Relaxed crystal structures

SrMnSO6 (P312), relaxed in r2SCAN+U:
{"group": "P312", "cell": {"a": 4.769, "c": 5.353}, "sites": [["Sr", "1a", 0, 0, 0], ["Mn", "1d", "1/3", "2/3", 0.5], ["S", "1f", "2/3", "1/3", 0.5], ["O", "6l", 0.3968, 0.0345, 0.6807]]}

SrMnSO6 (P21/m), relaxed in r2SCAN+U:
{"group": "P2_1/m", "cell": {"a": 7.92, "b": 5.559, "c": 5.267, "beta": 90.55}, "sites": [["Sr", "2e", 0.2683, 0.25, 0.4788], ["Mn", "2a", 0, 0, 0], ["S", "2e", 0.3482, 0.75, 1.0188], ["O", "2e", 0.4909, 0.75, 0.1933], ["O", "2e", 0.3933, 0.75, 0.751], ["O", "4f", 0.2433, 0.5307, 1.0812], ["O", "2e", -0.0093, 0.25, 0.2346], ["O", "2e", 1.0455, 0.25, 0.777]]}

SrMnSO6 (P21), relaxed in r2SCAN+U:
{"group": "P2_1", "cell": {"a": 5.052, "b": 8.544, "c": 16.452, "beta": 88.98}, "sites": [["Sr", "2a", -0.0045, 0.184, 0.4675], ["Sr", "2a", 0.49, 0.8062, 0.7381], ["Sr", "2a", 0.4571, 0.3013, 0.6757], ["S", "2a", 0.5137, 0.4367, 0.4784], ["S", "2a", 0.0143, 0.5518, 0.7443], ["S", "2a", -0.0372, 0.0514, 0.6913], ["O", "2a", 0.5296, 0.592, 0.4406], ["O", "2a", 0.5457, 0.3082, 0.4184], ["O", "2a", 0.7267, 0.4221, 0.5391], ["O", "2a", 0.2569, 0.4177, 0.5219], ["O", "2a", 0.1038, 0.4073, 0.7824], ["O", "2a", 0.0453, 0.6928, 0.7954], ["O", "2a", 0.1805, 0.576, 0.6687], ["O", "2a", 0.7298, 0.5411, 0.7211], ["O", "2a", -0.0678, 0.8989, 0.6496], ["O", "2a", -0.0318, 0.1837, 0.6323], ["O", "2a", 0.2145, 0.0526, 0.7355], ["O", "2a", 0.7335, 0.073, 0.7472], ["Mn", "2a", 0.2494, 0.2034, -0.001], ["Mn", "2a", 0.25, 0.5367, -0.0015], ["Mn", "2a", 0.2503, 0.8701, -0.0001], ["O", "2a", 0.9189, 0.2026, 0.9435], ["O", "2a", 0.9179, 0.5365, 0.9435], ["O", "2a", 0.918, 0.8711, 0.9436], ["O", "2a", 0.4233, 0.0361, 0.9426], ["O", "2a", 0.4238, 0.3697, 0.9422], ["O", "2a", 0.4251, 0.7045, 0.9415]]}

SrMnSO6 (P-1), relaxed in r2SCAN+U:
{"group": "P-1", "cell": {"a": 6.481, "b": 5.6, "c": 25.195, "alpha": 92.28, "beta": 94.7, "gamma": 90.52}, "sites": [["Mn", "2i", 0.2722, 0.2605, 0.0593], ["Mn", "2i", 0.2725, 0.7602, 0.0594], ["Mn", "2i", 0.7727, 0.0139, 0.0644], ["Mn", "2i", 0.772, 0.51, 0.0632], ["O", "2i", 0.0837, 0.0104, 0.0676], ["O", "2i", 0.0804, 0.5108, 0.0642], ["O", "2i", 0.4681, 0.0117, 0.0629], ["O", "2i", 0.4685, 0.512, 0.059], ["O", "2i", 0.7844, 0.273, 0.1108], ["O", "2i", 0.7852, 0.7691, 0.1118], ["O", "2i", 0.7646, 0.2495, 0.013], ["O", "2i", 0.7647, 0.7564, 0.0131], ["S", "2i", 0.3005, 0.5222, 0.1715], ["O", "2i", 0.3152, 0.2976, 0.1398], ["O", "2i", 0.3192, 0.7446, 0.1428], ["O", "2i", 0.1081, 0.5169, 0.1994], ["O", "2i", 0.4726, 0.5204, 0.2149], ["Sr", "2i", 0.7923, 0.7535, 0.2059], ["Sr", "2i", 0.2783, 0.2682, 0.2775], ["S", "2i", 0.7555, 0.1887, 0.3086], ["O", "2i", 0.8597, 0.1363, 0.361], ["O", "2i", 0.9013, 0.1823, 0.2663], ["O", "2i", 0.5961, -0.0029, 0.2933], ["O", "2i", 0.653, 0.421, 0.3125], ["S", "2i", 0.1407, 0.7241, 0.3532], ["O", "2i", 0.0364, 0.7032, 0.2996], ["O", "2i", 0.0011, 0.6946, 0.3959], ["O", "2i", 0.2932, 0.5247, 0.3595], ["O", "2i", 0.2579, 0.9535, 0.3615], ["Sr", "2i", 0.6272, 0.7697, 0.3925], ["Sr", "2i", 0.1314, 0.2642, 0.4386], ["S", "2i", 0.6736, 0.2479, 0.4797], ["O", "2i", 0.5945, 0.283, 0.5321], ["O", "2i", 0.5078, 0.2134, 0.4364], ["O", "2i", 0.8078, 0.0338, 0.4781], ["O", "2i", 0.8008, 0.4621, 0.4695]]}

SrMnSO6 (P-1), relaxed in r2SCAN+U:
{"group": "P-1", "cell": {"a": 4.989, "b": 5.373, "c": 34.422, "alpha": 92.63, "beta": 86.22, "gamma": 90.92}, "sites": [["Sr", "2i", 0.4806, 0.7624, 0.5431], ["S", "2i", -0.0191, 0.2622, 0.5426], ["O", "2i", 0.0561, 0.0539, 0.5665], ["O", "2i", 0.8842, 0.4842, 0.5665], ["O", "2i", 0.2207, 0.3423, 0.5182], ["O", "2i", 0.7628, 0.1682, 0.5183], ["Sr", "2i", -0.0583, 0.7872, 0.6297], ["S", "2i", 0.4415, 0.2874, 0.6303], ["O", "2i", 0.6594, 0.3819, 0.6546], ["O", "2i", 0.2017, 0.2068, 0.6546], ["O", "2i", 0.5385, 0.0655, 0.6064], ["O", "2i", 0.3659, 0.4955, 0.6064], ["Sr", "2i", -0.0971, 0.3117, 0.7159], ["S", "2i", 0.4032, 0.8118, 0.7154], ["O", "2i", 0.4825, 0.6037, 0.7392], ["O", "2i", 0.3027, 1.0334, 0.7392], ["O", "2i", 0.642, 0.8942, 0.6911], ["O", "2i", 0.1862, 0.7156, 0.6911], ["Sr", "2i", 0.3643, 0.3373, 0.8016], ["S", "2i", -0.1364, 0.8362, 0.8033], ["O", "2i", 0.0746, 0.9468, 0.827], ["O", "2i", 0.6308, 0.7375, 0.8267], ["O", "2i", -0.0226, 0.6186, 0.7789], ["O", "2i", 0.7721, 1.0409, 0.7791], ["Mn", "2i", 0.0135, -0.0258, 0.93], ["Mn", "2i", 0.0115, 0.4715, 0.9307], ["Mn", "2i", 0.5124, 0.2245, 0.9307], ["Mn", "2i", 0.5135, 0.7217, 0.9298], ["O", "2i", 0.6707, -0.0186, 0.9587], ["O", "2i", 0.6721, 0.4836, 0.9594], ["O", "2i", 0.1725, 0.2319, 0.9593], ["O", "2i", 0.1723, 0.7328, 0.9586], ["O", "2i", 0.3557, -0.0345, 0.9018], ["O", "2i", 0.3513, 0.4612, 0.901], ["O", "2i", 0.8512, 0.2153, 0.9015], ["O", "2i", 0.8563, 0.7117, 0.902]]}

SrMnSO6 (Pnma), relaxed in r2SCAN+U:
{"group": "Pnma", "cell": {"a": 17.139, "b": 5.424, "c": 5.374}, "sites": [["Sr", "4c", 0.1186, 0.25, 0.4864], ["Mn", "4a", 0, 0, 0], ["S", "4c", 0.1591, 0.75, -0.0717], ["O", "4c", 0.2363, 0.75, 0.0391], ["O", "4c", 0.1594, 0.75, 0.6567], ["O", "8d", 0.1164, 0.5237, 0.0237], ["O", "4c", 0.0035, 0.25, 0.2308], ["O", "4c", 0.0091, 0.25, 0.7683]]}

SrMnSO6 (P-1), relaxed in r2SCAN+U:
{"group": "P-1", "cell": {"a": 5.104, "b": 11.203, "c": 16.723, "alpha": 89.98, "beta": 96.7, "gamma": 89.94}, "sites": [["Sr", "2i", 0.2619, 0.6757, 0.5043], ["Sr", "2i", 0.2925, 0.0582, 0.6163], ["Sr", "2i", 0.8241, 0.548, 0.706], ["Sr", "2i", 0.8624, 0.9234, 0.792], ["S", "2i", 0.7841, 0.8389, 0.5713], ["O", "2i", 0.8111, 0.9013, 0.6494], ["O", "2i", 0.7883, 0.7076, 0.5803], ["O", "2i", 0.5318, 0.8759, 0.525], ["O", "2i", 1.0037, 0.8763, 0.5264], ["S", "2i", 0.2947, 0.4193, 0.624], ["O", "2i", 0.3013, 0.2907, 0.6088], ["O", "2i", 0.3279, 0.4535, 0.7096], ["O", "2i", 0.0395, 0.4695, 0.5857], ["O", "2i", 0.5095, 0.4773, 0.5843], ["S", "2i", 0.3438, 0.7569, 0.7414], ["O", "2i", 0.3205, 0.7123, 0.6586], ["O", "2i", 0.3457, 0.8909, 0.744], ["O", "2i", 0.1151, 0.7169, 0.7814], ["O", "2i", 0.5961, 0.7157, 0.7856], ["S", "2i", 0.8327, 0.1875, 0.7123], ["O", "2i", 0.8396, 0.3128, 0.7358], ["O", "2i", 0.8041, 0.1738, 0.623], ["O", "2i", 0.6121, 0.1211, 0.7434], ["O", "2i", 1.0755, 0.1214, 0.7456], ["Mn", "2i", 0.2491, 0.0627, -0.0034], ["Mn", "2i", 0.2487, 0.3129, -0.0022], ["Mn", "2i", 0.2502, 0.5626, 0.0012], ["Mn", "2i", 0.2545, 0.8119, 0.0048], ["O", "2i", 0.8937, 0.0576, 0.9398], ["O", "2i", 0.8961, 0.3133, 0.9406], ["O", "2i", 0.8978, 0.564, 0.9436], ["O", "2i", 0.9007, 0.8148, 0.9456], ["O", "2i", 0.3932, 0.1871, 0.9397], ["O", "2i", 0.3949, 0.4389, 0.9425], ["O", "2i", 0.3977, 0.6894, 0.9468], ["O", "2i", 0.3979, 0.9347, 0.9437]]}

SrMnSO6 (P-1), relaxed in r2SCAN+U:
{"group": "P-1", "cell": {"a": 4.775, "b": 5.084, "c": 34.302, "alpha": 92.08, "beta": 88.93, "gamma": 90.67}, "sites": [["Mn", "2i", -0.0142, 0.3498, 0.0344], ["Mn", "2i", 0.5054, 0.8482, 0.0346], ["Mn", "2i", 0.0108, 0.0535, 0.1006], ["Mn", "2i", 0.4652, 0.5464, 0.1015], ["O", "2i", 0.6721, 0.1533, 0.0151], ["O", "2i", 0.8244, 0.6525, 0.0153], ["O", "2i", 0.3203, 0.5421, 0.0526], ["O", "2i", 0.1659, 0.043, 0.0522], ["O", "2i", 0.6617, 0.8535, 0.0839], ["O", "2i", 0.8147, 0.3523, 0.0832], ["O", "2i", 0.2948, 0.2541, 0.1215], ["O", "2i", 0.1745, 0.7595, 0.1202], ["S", "2i", 0.7712, 0.3988, 0.1819], ["O", "2i", 0.6569, 0.5949, 0.1554], ["O", "2i", 0.8216, 0.1415, 0.1603], ["O", "2i", 1.0275, 0.5043, 0.1997], ["O", "2i", 0.5599, 0.3429, 0.2123], ["Sr", "2i", 0.3027, 0.9424, 0.1829], ["S", "2i", 0.7791, 0.9451, 0.2731], ["O", "2i", 1.0187, 0.0241, 0.2481], ["O", "2i", 0.5439, 0.8494, 0.2491], ["O", "2i", 0.6928, 0.179, 0.2973], ["O", "2i", 0.8641, 0.7267, 0.2976], ["Sr", "2i", 0.2744, 0.4449, 0.2737], ["S", "2i", 0.2681, 0.9674, 0.3651], ["O", "2i", 0.1865, 0.1879, 0.3408], ["O", "2i", 0.3574, 0.7358, 0.3408], ["O", "2i", 0.5016, 0.0612, 0.3898], ["O", "2i", 0.027, 0.8853, 0.3896], ["Sr", "2i", 0.7673, 0.4667, 0.3643], ["S", "2i", 0.2561, 0.4887, 0.4538], ["O", "2i", 0.4967, 0.5708, 0.4293], ["O", "2i", 0.022, 0.3947, 0.4293], ["O", "2i", 0.1673, 0.7205, 0.4782], ["O", "2i", 0.3383, 0.2686, 0.4782], ["Sr", "2i", 0.7561, 0.989, 0.4547]]}

SrMnSO6 (P-1), relaxed in r2SCAN+U:
{"group": "P-1", "cell": {"a": 4.696, "b": 5.044, "c": 38.251, "alpha": 88.39, "beta": 90.29, "gamma": 87.81}, "sites": [["Mn", "2i", 0.989, 0.3342, 0.0309], ["Mn", "2i", 0.5095, 0.8356, 0.0315], ["Mn", "2i", 0.024, 1.0123, 0.0913], ["Mn", "2i", 0.4781, 0.5028, 0.0913], ["O", "2i", 0.6721, 0.1476, 0.0137], ["O", "2i", 0.827, 0.6501, 0.0133], ["O", "2i", 0.3261, 0.5217, 0.0477], ["O", "2i", 0.171, 0.0184, 0.0476], ["O", "2i", 0.6735, 0.8182, 0.0757], ["O", "2i", 0.8242, 0.3218, 0.0749], ["O", "2i", 0.3158, 0.2001, 0.1085], ["O", "2i", 0.192, 0.7104, 0.1096], ["S", "2i", 0.8278, 0.3237, 0.1636], ["O", "2i", 0.6772, 0.5257, 0.1407], ["O", "2i", 0.8509, 0.0649, 0.1447], ["O", "2i", 0.1062, 0.4083, 0.1743], ["O", "2i", 0.6521, 0.2679, 0.1948], ["Sr", "2i", 0.3533, 0.8873, 0.1645], ["Sr", "2i", 0.6574, 0.3898, 0.2595], ["S", "2i", 0.148, 0.8869, 0.2604], ["O", "2i", 0.2826, 0.7747, 0.229], ["O", "2i", 0.2753, 0.7407, 0.2911], ["O", "2i", 0.192, 0.1761, 0.2621], ["O", "2i", 0.836, 0.8563, 0.2594], ["Sr", "2i", 0.321, 0.6948, 0.3561], ["S", "2i", 0.8391, 0.2047, 0.3557], ["O", "2i", 0.713, 0.3466, 0.3246], ["O", "2i", 0.7154, 0.3342, 0.3867], ["O", "2i", 0.1529, 0.2226, 0.3558], ["O", "2i", 0.7809, 0.918, 0.3558], ["Sr", "2i", 0.6689, 0.3463, 0.4519], ["S", "2i", 0.15, 0.8366, 0.4521], ["O", "2i", 0.2731, 0.7066, 0.421], ["O", "2i", 0.276, 0.6944, 0.4831], ["O", "2i", 0.2089, 0.123, 0.452], ["O", "2i", 0.8361, 0.8192, 0.452]]}

SrMnSO6 (P21/c), relaxed in r2SCAN+U:
{"group": "P2_1/c", "cell": {"a": 16.655, "b": 4.848, "c": 11.655, "beta": 103.39}, "sites": [["Sr", "4e", 0.0999, 0.1204, 0.1615], ["Sr", "4e", 0.2778, 0.1236, 0.4665], ["Mn", "4e", 0.4489, 0.734, 0.6543], ["Mn", "4e", 0.4848, 0.2489, 0.055], ["S", "4e", 0.0997, 0.645, 0.4032], ["S", "4e", 0.2729, 0.6774, 0.2317], ["O", "4e", 0.042, 0.7362, 0.4748], ["O", "4e", 0.0527, 0.0024, 0.7971], ["O", "4e", 0.1414, 0.6137, 0.8652], ["O", "4e", 0.161, 0.0423, 0.9773], ["O", "4e", 0.2004, 0.5452, 0.1528], ["O", "4e", 0.2617, 0.5216, 0.7358], ["O", "4e", 0.2897, 0.564, 0.3509], ["O", "4e", 0.3438, 0.6111, 0.1744], ["O", "4e", 0.3962, 0.0773, 0.0891], ["O", "4e", 0.4263, 0.5771, 0.0044], ["O", "4e", 0.4622, 0.0891, 0.8991], ["O", "4e", 0.4862, 0.5701, 0.8007]]}
